Relaxed structures from a DFT study of an adlayer of N(CH3)2 on Si-terminated NiSi2(111)

They can include metastable forms and reference structures, such as a clean host or a free molecule. Learned potentials proposed many of the starting structures, and made any amorphous part.

A slab (C8H24N4Ni36Si72), relaxed in rev-vdW-DF2 with the first 54 atoms held:
144
Lattice="11.5344 0 0 -5.7672 9.9891 0 0 0 27.5" pbc="T T F"
Si 0 2.22 6
Si 3.845 2.22 6
Si 7.69 2.22 6
Si -1.922 5.55 6
Si 1.922 5.55 6
Si 5.767 5.55 6
Si -3.845 8.879 6
Si 0 8.879 6
Si 3.845 8.879 6
Ni 1.922 1.11 6.785
Ni 5.767 1.11 6.785
Ni 9.612 1.11 6.785
Ni 0 4.44 6.785
Ni 3.845 4.44 6.785
Ni 7.69 4.44 6.785
Ni -1.922 7.769 6.785
Ni 1.922 7.769 6.785
Ni 5.767 7.769 6.785
Si 0 0 7.57
Si 3.845 0 7.57
Si 7.69 0 7.57
Si -1.922 3.33 7.57
Si 1.922 3.33 7.57
Si 5.767 3.33 7.57
Si -3.845 6.659 7.57
Si 0 6.659 7.57
Si 3.845 6.659 7.57
Si 1.922 1.11 9.139
Si 5.767 1.11 9.139
Si 9.612 1.11 9.139
Si 0 4.44 9.139
Si 3.845 4.44 9.139
Si 7.69 4.44 9.139
Si -1.922 7.769 9.139
Si 1.922 7.769 9.139
Si 5.767 7.769 9.139
Ni 0 0 9.924
Ni 3.845 0 9.924
Ni 7.69 0 9.924
Ni -1.922 3.33 9.924
Ni 1.922 3.33 9.924
Ni 5.767 3.33 9.924
Ni -3.845 6.659 9.924
Ni 0 6.659 9.924
Ni 3.845 6.659 9.924
Si 0 2.22 10.709
Si 3.845 2.22 10.709
Si 7.69 2.22 10.709
Si -1.922 5.55 10.709
Si 1.922 5.55 10.709
Si 5.767 5.55 10.709
Si -3.845 8.879 10.709
Si 0 8.879 10.709
Si 3.845 8.879 10.709
Si -1.889 3.318 12.284
Si 1.953 3.312 12.277
Si 5.802 3.314 12.281
Si -3.813 6.643 12.287
Si 0.027 6.643 12.28
Si 3.877 6.641 12.285
Si -5.738 9.968 12.282
Si -1.897 9.969 12.286
Si 1.95 9.971 12.278
Ni 0.034 2.2 13.045
Ni 3.877 2.205 13.044
Ni 7.725 2.203 13.042
Ni 1.952 5.53 13.044
Ni -3.819 8.858 13.049
Ni 3.875 8.861 13.047
Ni -1.89 5.541 13.051
Ni 5.806 5.529 13.053
Ni 0.028 8.858 13.053
Si 5.803 1.093 13.842
Si 1.961 1.086 13.857
Si 9.646 1.093 13.854
Si 0.029 4.419 13.854
Si 3.879 4.428 13.855
Si 7.732 4.423 13.865
Si 1.955 7.747 13.855
Si 5.797 7.746 13.863
Si -1.9 7.757 13.883
Si 0.059 2.176 15.45
Si 3.915 2.186 15.447
Si 7.77 2.202 15.454
Si -1.866 5.527 15.488
Si 1.973 5.524 15.452
Si 5.832 5.519 15.493
Si -3.809 8.832 15.501
Si 3.883 8.842 15.464
Si 0.036 8.852 15.465
Ni 1.997 1.074 16.142
Ni 5.848 1.09 16.104
Ni 9.674 1.078 16.127
Ni 0.052 4.401 16.138
Ni 3.897 4.41 16.137
Ni 7.755 4.408 16.137
Ni 1.956 7.733 16.126
Ni 5.795 7.74 16.128
Ni -1.887 7.748 16.165
Si 1.97 3.295 16.85
Si 5.829 3.302 16.898
Si 0.036 6.629 16.917
Si -5.713 9.952 16.92
Si 1.981 9.955 16.891
Si -1.84 3.316 17.026
Si 3.902 6.602 17.017
Si -1.86 9.975 17.003
Si -3.794 6.589 17.056
N 4.138 0.155 18.73
H 7.801 2.249 18.811
N -1.854 3.213 18.768
N 7.601 6.624 18.79
N 3.777 6.673 18.762
H -0.489 8.382 18.929
H -3.577 8.705 18.898
H 4.347 8.703 18.87
H 2.905 1.844 18.973
H 7.163 4.582 19.027
H -0.041 4.231 19.087
H 3.22 4.662 19.059
C 8.694 2.388 19.441
C 3.759 7.962 19.433
C -0.646 9.345 19.438
C 3.753 1.345 19.465
H 4.588 2.075 19.538
C 3.113 5.642 19.545
C -3.921 7.875 19.526
H 2.727 8.356 19.543
H 0.335 9.861 19.504
C -0.748 3.591 19.631
C 7.151 5.513 19.607
H 9.095 1.382 19.684
H 2.029 5.856 19.669
H 6.606 8.121 19.913
H -0.2 2.7 20.001
H 6.119 5.682 19.971
H 8.375 2.867 20.384
H -3.234 7.801 20.391
H 4.198 7.868 20.443
H 3.45 1.071 20.493
H -1.123 4.148 20.51
H 7.814 5.392 20.485
H -0.995 9.142 20.467
H 3.563 5.588 20.553

A slab (C8H24N4Ni36Si72), relaxed in rev-vdW-DF2 with the first 54 atoms held:
144
Lattice="11.5344 0 0 -5.7672 9.9891 0 0 0 27.5" pbc="T T F"
Si 0 2.22 6
Si 3.845 2.22 6
Si 7.69 2.22 6
Si -1.922 5.55 6
Si 1.922 5.55 6
Si 5.767 5.55 6
Si -3.845 8.879 6
Si 0 8.879 6
Si 3.845 8.879 6
Ni 1.922 1.11 6.785
Ni 5.767 1.11 6.785
Ni 9.612 1.11 6.785
Ni 0 4.44 6.785
Ni 3.845 4.44 6.785
Ni 7.69 4.44 6.785
Ni -1.922 7.769 6.785
Ni 1.922 7.769 6.785
Ni 5.767 7.769 6.785
Si 0 0 7.57
Si 3.845 0 7.57
Si 7.69 0 7.57
Si -1.922 3.33 7.57
Si 1.922 3.33 7.57
Si 5.767 3.33 7.57
Si -3.845 6.659 7.57
Si 0 6.659 7.57
Si 3.845 6.659 7.57
Si 1.922 1.11 9.139
Si 5.767 1.11 9.139
Si 9.612 1.11 9.139
Si 0 4.44 9.139
Si 3.845 4.44 9.139
Si 7.69 4.44 9.139
Si -1.922 7.769 9.139
Si 1.922 7.769 9.139
Si 5.767 7.769 9.139
Ni 0 0 9.924
Ni 3.845 0 9.924
Ni 7.69 0 9.924
Ni -1.922 3.33 9.924
Ni 1.922 3.33 9.924
Ni 5.767 3.33 9.924
Ni -3.845 6.659 9.924
Ni 0 6.659 9.924
Ni 3.845 6.659 9.924
Si 0 2.22 10.709
Si 3.845 2.22 10.709
Si 7.69 2.22 10.709
Si -1.922 5.55 10.709
Si 1.922 5.55 10.709
Si 5.767 5.55 10.709
Si -3.845 8.879 10.709
Si 0 8.879 10.709
Si 3.845 8.879 10.709
Si -1.899 3.315 12.281
Si 1.95 3.312 12.277
Si 5.793 3.319 12.286
Si -3.816 6.646 12.287
Si 0.026 6.639 12.285
Si 3.876 6.643 12.28
Si -5.734 9.97 12.286
Si -1.891 9.968 12.282
Si 1.953 9.97 12.278
Ni 0.028 2.205 13.044
Ni 3.872 2.2 13.045
Ni 7.716 2.201 13.042
Ni 1.954 5.529 13.044
Ni 0.034 8.86 13.049
Ni -1.9 5.529 13.052
Ni 5.798 5.542 13.05
Ni -3.807 8.861 13.051
Ni 3.88 8.857 13.051
Si 9.64 1.092 13.842
Si 1.947 1.088 13.858
Si 5.797 1.093 13.856
Si 0.03 4.428 13.855
Si 3.88 4.42 13.854
Si 7.711 4.421 13.864
Si -1.889 7.746 13.864
Si 1.956 7.747 13.855
Si 5.811 7.758 13.881
Si 0.035 2.188 15.447
Si 3.891 2.177 15.452
Si 7.715 2.203 15.454
Si -1.88 5.52 15.49
Si 1.977 5.524 15.451
Si 5.816 5.53 15.491
Si -3.775 8.834 15.501
Si 0.065 8.844 15.463
Si 3.913 8.855 15.465
Ni 1.954 1.075 16.142
Ni 5.811 1.079 16.129
Ni 9.637 1.093 16.104
Ni 0.054 4.412 16.138
Ni 3.898 4.403 16.138
Ni 7.731 4.409 16.135
Ni -1.846 7.741 16.13
Ni 1.992 7.735 16.125
Ni 5.836 7.751 16.164
Si -1.884 3.303 16.899
Si 1.974 3.297 16.854
Si 3.907 6.632 16.918
Si -1.879 9.953 16.921
Si 1.965 9.955 16.891
Si 5.786 3.318 17.026
Si 0.045 6.604 17.016
Si -5.729 9.98 17.006
Si -3.797 6.588 17.055
N 11.34 0.16 18.732
H 7.665 2.23 18.814
N 5.8 3.222 18.768
N -3.667 6.617 18.79
N 0.169 6.675 18.762
H 4.415 8.397 18.923
H -4.051 8.693 18.905
H -0.415 8.701 18.871
H 1.061 1.832 18.983
H 8.332 4.58 19.024
H 4.007 4.276 19.084
H 0.747 4.67 19.057
C 6.777 2.389 19.446
C 0.179 7.964 19.433
C 4.584 9.356 19.438
C 0.207 1.341 19.473
H -0.619 2.081 19.549
C 0.847 5.651 19.542
C -3.686 7.868 19.528
H 1.209 8.365 19.541
H 3.608 9.881 19.509
C 4.709 3.636 19.634
C 8.341 5.512 19.602
H 6.361 1.393 19.702
H 1.928 5.875 19.661
H -2.677 8.128 19.901
H 4.151 2.763 20.029
H -2.159 5.693 19.954
H 7.108 2.874 20.382
H -4.36 7.783 20.402
H -0.258 7.868 20.444
H 0.507 1.058 20.499
H 5.103 4.206 20.497
H 7.69 5.385 20.488
H 4.933 9.142 20.464
H 0.401 5.592 20.552

A slab (C10H30N5Ni36Si72), relaxed in rev-vdW-DF2 with the first 54 atoms held:
153
Lattice="11.5344 0 0 -5.7672 9.9891 0 0 0 27.5" pbc="T T F"
Si 0 2.22 6
Si 3.845 2.22 6
Si 7.69 2.22 6
Si -1.922 5.55 6
Si 1.922 5.55 6
Si 5.767 5.55 6
Si -3.845 8.879 6
Si 0 8.879 6
Si 3.845 8.879 6
Ni 1.922 1.11 6.785
Ni 5.767 1.11 6.785
Ni 9.612 1.11 6.785
Ni 0 4.44 6.785
Ni 3.845 4.44 6.785
Ni 7.69 4.44 6.785
Ni -1.922 7.769 6.785
Ni 1.922 7.769 6.785
Ni 5.767 7.769 6.785
Si 0 0 7.57
Si 3.845 0 7.57
Si 7.69 0 7.57
Si -1.922 3.33 7.57
Si 1.922 3.33 7.57
Si 5.767 3.33 7.57
Si -3.845 6.659 7.57
Si 0 6.659 7.57
Si 3.845 6.659 7.57
Si 1.922 1.11 9.139
Si 5.767 1.11 9.139
Si 9.612 1.11 9.139
Si 0 4.44 9.139
Si 3.845 4.44 9.139
Si 7.69 4.44 9.139
Si -1.922 7.769 9.139
Si 1.922 7.769 9.139
Si 5.767 7.769 9.139
Ni 0 0 9.924
Ni 3.845 0 9.924
Ni 7.69 0 9.924
Ni -1.922 3.33 9.924
Ni 1.922 3.33 9.924
Ni 5.767 3.33 9.924
Ni -3.845 6.659 9.924
Ni 0 6.659 9.924
Ni 3.845 6.659 9.924
Si 0 2.22 10.709
Si 3.845 2.22 10.709
Si 7.69 2.22 10.709
Si -1.922 5.55 10.709
Si 1.922 5.55 10.709
Si 5.767 5.55 10.709
Si -3.845 8.879 10.709
Si 0 8.879 10.709
Si 3.845 8.879 10.709
Si -1.9 3.316 12.28
Si 1.956 3.318 12.291
Si 5.79 3.314 12.296
Si 0.027 6.645 12.283
Si 3.871 6.639 12.295
Si 7.699 6.63 12.291
Si -5.736 9.969 12.28
Si -1.89 9.974 12.282
Si 1.96 9.981 12.287
Ni 0.028 2.202 13.031
Ni 3.878 2.2 13.049
Ni -1.904 5.531 13.043
Ni 1.95 5.538 13.041
Ni -3.815 8.855 13.035
Ni 0.042 8.87 13.037
Ni 3.884 8.862 13.048
Ni 7.719 2.214 13.053
Ni 5.774 5.519 13.061
Si 1.955 1.095 13.841
Si 9.639 1.092 13.849
Si 0.031 4.423 13.844
Si -1.882 7.755 13.823
Si 5.802 1.104 13.866
Si 3.852 4.413 13.912
Si 7.706 4.429 13.889
Si 5.801 7.738 13.865
Si 1.966 7.75 13.86
Si 0.062 2.191 15.423
Si -1.884 5.531 15.45
Si -3.766 8.829 15.436
Si 0.094 8.878 15.444
Si 3.888 2.202 15.513
Si 7.74 2.2 15.493
Si 1.965 5.519 15.508
Si 3.92 8.829 15.485
Si 5.776 5.486 15.558
Ni 1.978 1.055 16.11
Ni 5.827 1.102 16.13
Ni 9.674 1.08 16.133
Ni 0.031 4.406 16.116
Ni 5.856 7.722 16.143
Ni -1.819 7.753 16.076
Ni 1.997 7.75 16.123
Ni 3.83 4.39 16.186
Ni 7.726 4.428 16.181
Si -5.713 9.955 16.845
Si -1.884 3.305 16.87
Si 0.079 6.648 16.878
Si -1.837 9.955 16.873
Si -3.748 6.657 17.011
Si 2.017 9.961 17.024
Si 1.824 3.199 17.114
Si 5.825 3.295 17.084
Si 3.948 6.625 17.065
N -3.373 6.874 18.718
N 1.39 2.951 18.81
N 5.761 3.265 18.829
N 3.951 6.697 18.808
N 1.962 9.966 18.77
H 4.441 1.628 18.919
H -2.298 5.07 18.927
H 0.593 8.367 18.871
H -4.322 8.746 18.865
H 2.262 1.038 18.989
H 0.342 4.775 19.008
H 2.798 4.956 19.014
H 5.076 8.468 18.981
H 9.226 1.429 19.055
H 6.944 4.983 19.089
C -2.379 6.063 19.394
H -1.375 6.54 19.358
C -3.567 8.144 19.388
H -2.624 8.732 19.417
C 1.608 1.718 19.547
C 4.801 2.455 19.549
C 0.93 9.226 19.474
C 8.383 0.978 19.598
C 0.533 3.849 19.566
C 3.024 5.878 19.563
C 4.474 7.792 19.602
H 0.646 1.193 19.724
C 6.352 4.281 19.679
H 0.044 9.848 19.703
H -0.448 3.372 19.773
H 2.075 6.414 19.771
H 7.687 1.787 19.887
H 3.931 3.054 19.873
H 3.656 8.383 20.052
H 5.571 4.862 20.204
H 7.002 3.819 20.45
H 5.111 7.402 20.42
H -3.9 7.983 20.43
H 1.328 8.837 20.43
H 8.773 0.511 20.523
H 2.063 1.925 20.535
H 5.27 2.018 20.452
H 0.995 4.106 20.539
H 3.467 5.596 20.537
H -2.654 5.93 20.457

A slab (C10H30N5Ni36Si72), relaxed in rev-vdW-DF2 with the first 54 atoms held:
153
Lattice="11.5344 0 0 -5.7672 9.9891 0 0 0 27.5" pbc="T T F"
Si 0 2.22 6
Si 3.845 2.22 6
Si 7.69 2.22 6
Si -1.922 5.55 6
Si 1.922 5.55 6
Si 5.767 5.55 6
Si -3.845 8.879 6
Si 0 8.879 6
Si 3.845 8.879 6
Ni 1.922 1.11 6.785
Ni 5.767 1.11 6.785
Ni 9.612 1.11 6.785
Ni 0 4.44 6.785
Ni 3.845 4.44 6.785
Ni 7.69 4.44 6.785
Ni -1.922 7.769 6.785
Ni 1.922 7.769 6.785
Ni 5.767 7.769 6.785
Si 0 0 7.57
Si 3.845 0 7.57
Si 7.69 0 7.57
Si -1.922 3.33 7.57
Si 1.922 3.33 7.57
Si 5.767 3.33 7.57
Si -3.845 6.659 7.57
Si 0 6.659 7.57
Si 3.845 6.659 7.57
Si 1.922 1.11 9.139
Si 5.767 1.11 9.139
Si 9.612 1.11 9.139
Si 0 4.44 9.139
Si 3.845 4.44 9.139
Si 7.69 4.44 9.139
Si -1.922 7.769 9.139
Si 1.922 7.769 9.139
Si 5.767 7.769 9.139
Ni 0 0 9.924
Ni 3.845 0 9.924
Ni 7.69 0 9.924
Ni -1.922 3.33 9.924
Ni 1.922 3.33 9.924
Ni 5.767 3.33 9.924
Ni -3.845 6.659 9.924
Ni 0 6.659 9.924
Ni 3.845 6.659 9.924
Si 0 2.22 10.709
Si 3.845 2.22 10.709
Si 7.69 2.22 10.709
Si -1.922 5.55 10.709
Si 1.922 5.55 10.709
Si 5.767 5.55 10.709
Si -3.845 8.879 10.709
Si 0 8.879 10.709
Si 3.845 8.879 10.709
Si -1.901 3.314 12.296
Si 1.945 3.316 12.28
Si 5.801 3.318 12.291
Si -3.819 6.639 12.295
Si 0.009 6.63 12.291
Si 3.872 6.645 12.283
Si -5.731 9.981 12.287
Si -1.892 9.969 12.28
Si 1.954 9.975 12.282
Ni 3.872 2.202 13.031
Ni 7.722 2.2 13.049
Ni 1.939 5.531 13.043
Ni 5.794 5.538 13.041
Ni -3.807 8.862 13.048
Ni 0.029 8.855 13.035
Ni 3.886 8.87 13.037
Ni 0.029 2.214 13.053
Ni -1.917 5.519 13.061
Si 1.948 1.092 13.849
Si 5.799 1.095 13.84
Si 3.875 4.424 13.843
Si 1.962 7.756 13.823
Si 9.646 1.104 13.866
Si 0.015 4.429 13.889
Si 7.696 4.413 13.912
Si -1.889 7.739 13.865
Si 5.81 7.751 13.86
Si 3.905 2.191 15.423
Si 1.96 5.531 15.45
Si 0.078 8.829 15.436
Si 3.937 8.878 15.445
Si 0.05 2.2 15.493
Si 7.732 2.202 15.513
Si 5.808 5.519 15.508
Si -3.771 8.829 15.485
Si -1.914 5.486 15.558
Ni 1.983 1.08 16.133
Ni 5.822 1.055 16.11
Ni 9.67 1.102 16.13
Ni 3.874 4.407 16.116
Ni -1.835 7.722 16.144
Ni 2.024 7.753 16.076
Ni 5.841 7.751 16.124
Ni 0.035 4.428 16.18
Ni 7.673 4.391 16.186
Si -1.869 9.955 16.845
Si 1.959 3.305 16.87
Si 3.922 6.648 16.878
Si 2.007 9.955 16.874
Si 0.095 6.657 17.011
Si -5.673 9.962 17.024
Si 5.667 3.199 17.114
Si -1.865 3.295 17.085
Si -3.743 6.625 17.065
N 0.469 6.873 18.718
N 5.233 2.951 18.809
N 9.605 3.265 18.83
N -3.74 6.696 18.808
N -5.727 9.967 18.77
H 8.287 1.625 18.92
H 1.542 5.068 18.928
H 4.438 8.368 18.872
H -0.48 8.746 18.865
H 6.107 1.039 18.989
H 4.183 4.773 19.007
H 6.641 4.955 19.013
H -2.614 8.466 18.983
H 1.54 1.426 19.057
H -0.748 4.983 19.091
C 1.463 6.062 19.394
H 2.467 6.537 19.357
C 0.276 8.143 19.388
H 1.219 8.731 19.416
C 5.452 1.718 19.547
C 4.775 9.226 19.475
C 0.695 0.978 19.599
C 8.647 2.452 19.55
C 4.375 3.849 19.565
C 6.865 5.878 19.562
C -3.217 7.791 19.603
H 4.49 1.192 19.723
C -1.34 4.28 19.681
H 3.89 9.848 19.704
H 3.396 3.37 19.773
H 5.916 6.413 19.767
H 0 1.788 19.885
H 7.777 3.05 19.876
H -4.034 8.382 20.053
H -2.121 4.861 20.205
H -2.581 7.399 20.421
H -0.057 7.983 20.43
H 5.175 8.836 20.43
H 1.082 0.511 20.524
H 5.907 1.925 20.536
H 9.117 2.015 20.452
H -0.69 3.819 20.452
H 4.837 4.107 20.538
H 7.307 5.597 20.536
H 1.188 5.931 20.458

A slab (C10H30N5Ni36Si72), relaxed in rev-vdW-DF2 with the first 54 atoms held:
153
Lattice="11.5344 0 0 -5.7672 9.9891 0 0 0 27.5" pbc="T T F"
Si 0 2.22 6
Si 3.845 2.22 6
Si 7.69 2.22 6
Si -1.922 5.55 6
Si 1.922 5.55 6
Si 5.767 5.55 6
Si -3.845 8.879 6
Si 0 8.879 6
Si 3.845 8.879 6
Ni 1.922 1.11 6.785
Ni 5.767 1.11 6.785
Ni 9.612 1.11 6.785
Ni 0 4.44 6.785
Ni 3.845 4.44 6.785
Ni 7.69 4.44 6.785
Ni -1.922 7.769 6.785
Ni 1.922 7.769 6.785
Ni 5.767 7.769 6.785
Si 0 0 7.57
Si 3.845 0 7.57
Si 7.69 0 7.57
Si -1.922 3.33 7.57
Si 1.922 3.33 7.57
Si 5.767 3.33 7.57
Si -3.845 6.659 7.57
Si 0 6.659 7.57
Si 3.845 6.659 7.57
Si 1.922 1.11 9.139
Si 5.767 1.11 9.139
Si 9.612 1.11 9.139
Si 0 4.44 9.139
Si 3.845 4.44 9.139
Si 7.69 4.44 9.139
Si -1.922 7.769 9.139
Si 1.922 7.769 9.139
Si 5.767 7.769 9.139
Ni 0 0 9.924
Ni 3.845 0 9.924
Ni 7.69 0 9.924
Ni -1.922 3.33 9.924
Ni 1.922 3.33 9.924
Ni 5.767 3.33 9.924
Ni -3.845 6.659 9.924
Ni 0 6.659 9.924
Ni 3.845 6.659 9.924
Si 0 2.22 10.709
Si 3.845 2.22 10.709
Si 7.69 2.22 10.709
Si -1.922 5.55 10.709
Si 1.922 5.55 10.709
Si 5.767 5.55 10.709
Si -3.845 8.879 10.709
Si 0 8.879 10.709
Si 3.845 8.879 10.709
Si -1.901 3.314 12.296
Si 1.945 3.316 12.28
Si 5.801 3.318 12.291
Si -3.819 6.639 12.295
Si 0.009 6.63 12.291
Si 3.872 6.645 12.283
Si -5.731 9.981 12.287
Si -1.892 9.969 12.28
Si 1.954 9.975 12.282
Ni 3.872 2.202 13.031
Ni 7.722 2.2 13.05
Ni 1.94 5.531 13.043
Ni 5.794 5.538 13.041
Ni -3.807 8.862 13.048
Ni 0.029 8.855 13.035
Ni 3.886 8.87 13.037
Ni 0.029 2.214 13.053
Ni -1.916 5.519 13.061
Si 1.948 1.092 13.849
Si 5.799 1.095 13.841
Si 3.875 4.424 13.844
Si 1.962 7.756 13.823
Si 9.646 1.104 13.865
Si 0.015 4.43 13.889
Si 7.696 4.413 13.912
Si -1.889 7.739 13.866
Si 5.81 7.75 13.86
Si 3.905 2.191 15.423
Si 1.96 5.531 15.45
Si 0.078 8.829 15.437
Si 3.937 8.878 15.444
Si 0.05 2.2 15.493
Si 7.732 2.202 15.513
Si 5.809 5.519 15.508
Si -3.771 8.829 15.485
Si -1.914 5.486 15.558
Ni 1.983 1.08 16.133
Ni 5.822 1.055 16.11
Ni 9.67 1.102 16.129
Ni 3.875 4.407 16.116
Ni -1.835 7.722 16.144
Ni 2.024 7.753 16.076
Ni 5.841 7.751 16.123
Ni 0.036 4.428 16.18
Ni 7.674 4.391 16.186
Si -1.869 9.955 16.845
Si 1.96 3.305 16.87
Si 3.923 6.648 16.878
Si 2.007 9.955 16.874
Si 0.096 6.658 17.012
Si -5.673 9.962 17.023
Si 5.667 3.199 17.115
Si -1.865 3.294 17.083
Si -3.743 6.625 17.066
N 0.47 6.875 18.718
N 5.231 2.951 18.81
N 9.607 3.263 18.828
N -3.743 6.699 18.809
N -5.73 9.968 18.769
H 8.275 1.635 18.918
H 1.555 5.077 18.925
H 4.43 8.373 18.869
H -0.486 8.744 18.867
H 6.103 1.038 18.989
H 4.181 4.774 19.008
H 6.633 4.961 19.012
H -2.621 8.471 18.983
H 1.538 1.426 19.057
H -0.723 4.965 19.086
C 1.468 6.069 19.394
H 2.469 6.551 19.361
C 0.271 8.144 19.389
H 1.212 8.736 19.419
C 5.451 1.719 19.548
C 8.639 2.461 19.547
C 4.768 9.231 19.472
C 0.691 0.979 19.598
C 4.373 3.849 19.566
C 6.861 5.881 19.562
C -3.222 7.794 19.604
H 4.489 1.194 19.727
C -1.334 4.278 19.676
H 3.884 9.856 19.699
H 3.393 3.371 19.774
H 5.914 6.419 19.771
H -0.003 1.79 19.883
H 7.772 3.066 19.867
H -4.041 8.383 20.053
H -2.112 4.877 20.184
H -2.586 7.404 20.422
H -0.062 7.981 20.431
H 5.164 8.84 20.428
H 1.076 0.512 20.524
H 5.908 1.926 20.535
H 9.102 2.024 20.453
H -0.701 3.815 20.459
H 4.835 4.107 20.539
H 7.304 5.596 20.535
H 1.191 5.931 20.456

A slab (C10H30N5Ni36Si72), relaxed in rev-vdW-DF2 with the first 54 atoms held:
153
Lattice="11.5344 0 0 -5.7672 9.9891 0 0 0 27.5" pbc="T T F"
Si 0 2.22 6
Si 3.845 2.22 6
Si 7.69 2.22 6
Si -1.922 5.55 6
Si 1.922 5.55 6
Si 5.767 5.55 6
Si -3.845 8.879 6
Si 0 8.879 6
Si 3.845 8.879 6
Ni 1.922 1.11 6.785
Ni 5.767 1.11 6.785
Ni 9.612 1.11 6.785
Ni 0 4.44 6.785
Ni 3.845 4.44 6.785
Ni 7.69 4.44 6.785
Ni -1.922 7.769 6.785
Ni 1.922 7.769 6.785
Ni 5.767 7.769 6.785
Si 0 0 7.57
Si 3.845 0 7.57
Si 7.69 0 7.57
Si -1.922 3.33 7.57
Si 1.922 3.33 7.57
Si 5.767 3.33 7.57
Si -3.845 6.659 7.57
Si 0 6.659 7.57
Si 3.845 6.659 7.57
Si 1.922 1.11 9.139
Si 5.767 1.11 9.139
Si 9.612 1.11 9.139
Si 0 4.44 9.139
Si 3.845 4.44 9.139
Si 7.69 4.44 9.139
Si -1.922 7.769 9.139
Si 1.922 7.769 9.139
Si 5.767 7.769 9.139
Ni 0 0 9.924
Ni 3.845 0 9.924
Ni 7.69 0 9.924
Ni -1.922 3.33 9.924
Ni 1.922 3.33 9.924
Ni 5.767 3.33 9.924
Ni -3.845 6.659 9.924
Ni 0 6.659 9.924
Ni 3.845 6.659 9.924
Si 0 2.22 10.709
Si 3.845 2.22 10.709
Si 7.69 2.22 10.709
Si -1.922 5.55 10.709
Si 1.922 5.55 10.709
Si 5.767 5.55 10.709
Si -3.845 8.879 10.709
Si 0 8.879 10.709
Si 3.845 8.879 10.709
Si -1.894 3.309 12.282
Si 1.948 3.314 12.283
Si 5.794 3.306 12.291
Si -3.812 6.643 12.28
Si 3.868 6.647 12.28
Si 0.03 6.666 12.291
Si -5.742 9.962 12.287
Si -1.892 9.976 12.295
Si 1.947 9.978 12.296
Ni 0.029 2.189 13.037
Ni 3.868 2.202 13.041
Ni 7.722 2.201 13.05
Ni -1.887 5.536 13.035
Ni 1.947 5.544 13.043
Ni 5.796 5.534 13.031
Ni -3.811 8.855 13.048
Ni 0.03 8.889 13.061
Ni 3.865 8.857 13.053
Si 0.032 4.412 13.824
Si 3.874 4.421 13.843
Si 7.719 4.419 13.841
Si 5.796 7.755 13.849
Si 1.96 1.082 13.86
Si 5.793 1.117 13.913
Si 9.634 1.083 13.865
Si -1.879 7.755 13.866
Si 1.939 7.761 13.889
Si 0.047 2.141 15.444
Si -1.84 5.507 15.437
Si 1.957 5.526 15.45
Si 5.822 5.511 15.423
Si 3.891 2.199 15.508
Si 7.725 2.192 15.514
Si -3.765 8.84 15.485
Si 3.887 8.846 15.493
Si 0.059 8.904 15.558
Ni 1.974 1.055 16.123
Ni 9.648 1.063 16.129
Ni 0.065 4.36 16.076
Ni 3.888 4.43 16.116
Ni 7.764 4.419 16.111
Ni -1.838 7.717 16.144
Ni 5.823 7.73 16.133
Ni 5.8 1.148 16.186
Ni 1.951 7.744 16.18
Si -3.789 6.63 16.845
Si -1.85 3.273 16.874
Si 1.971 3.267 16.878
Si 3.885 6.639 16.869
Si 0.049 6.577 17.013
Si -5.698 9.921 17.024
Si 5.83 3.483 17.116
Si -1.844 9.917 17.065
Si 1.981 9.957 17.082
N 0.048 6.145 18.719
N 7.743 0.039 18.827
N 5.828 3.987 18.811
N -1.911 9.882 18.809
N -5.733 9.966 18.77
H 0.716 1.969 18.867
H 8.482 2.009 18.916
H -2.048 6.04 18.869
H 2.148 6.105 18.923
H 4.777 1.768 19.011
H 3.724 3.987 19.009
H 7.92 4.185 18.989
H -2.881 8.022 18.982
H 5.308 7.941 19.059
H 1.109 8.133 19.084
H -1.192 4.571 19.417
H 1.329 4.577 19.361
C -1.15 5.682 19.39
C 1.246 5.685 19.394
C 0.149 1.243 19.472
C 7.948 1.281 19.544
C 7.005 4.411 19.548
C 4.092 1.11 19.56
C 4.622 4.281 19.567
C -2.6 8.882 19.603
C 5.264 8.898 19.598
H -0.836 1.689 19.704
H 6.98 5.507 19.727
C 1.39 9.008 19.674
H 3.151 1.66 19.762
H 4.548 5.368 19.777
H 6.988 1.728 19.859
H 4.211 9.089 19.876
H -3.522 9.295 20.048
H 0.476 9.381 20.173
H 0.69 1.099 20.427
H -1.174 6.049 20.433
H -1.946 8.529 20.423
H 4.557 0.872 20.536
H 8.554 1.1 20.453
H 4.629 3.751 20.54
H 7.054 3.912 20.536
H 1.228 5.993 20.456
H 2.102 8.697 20.465
H 5.856 8.804 20.528
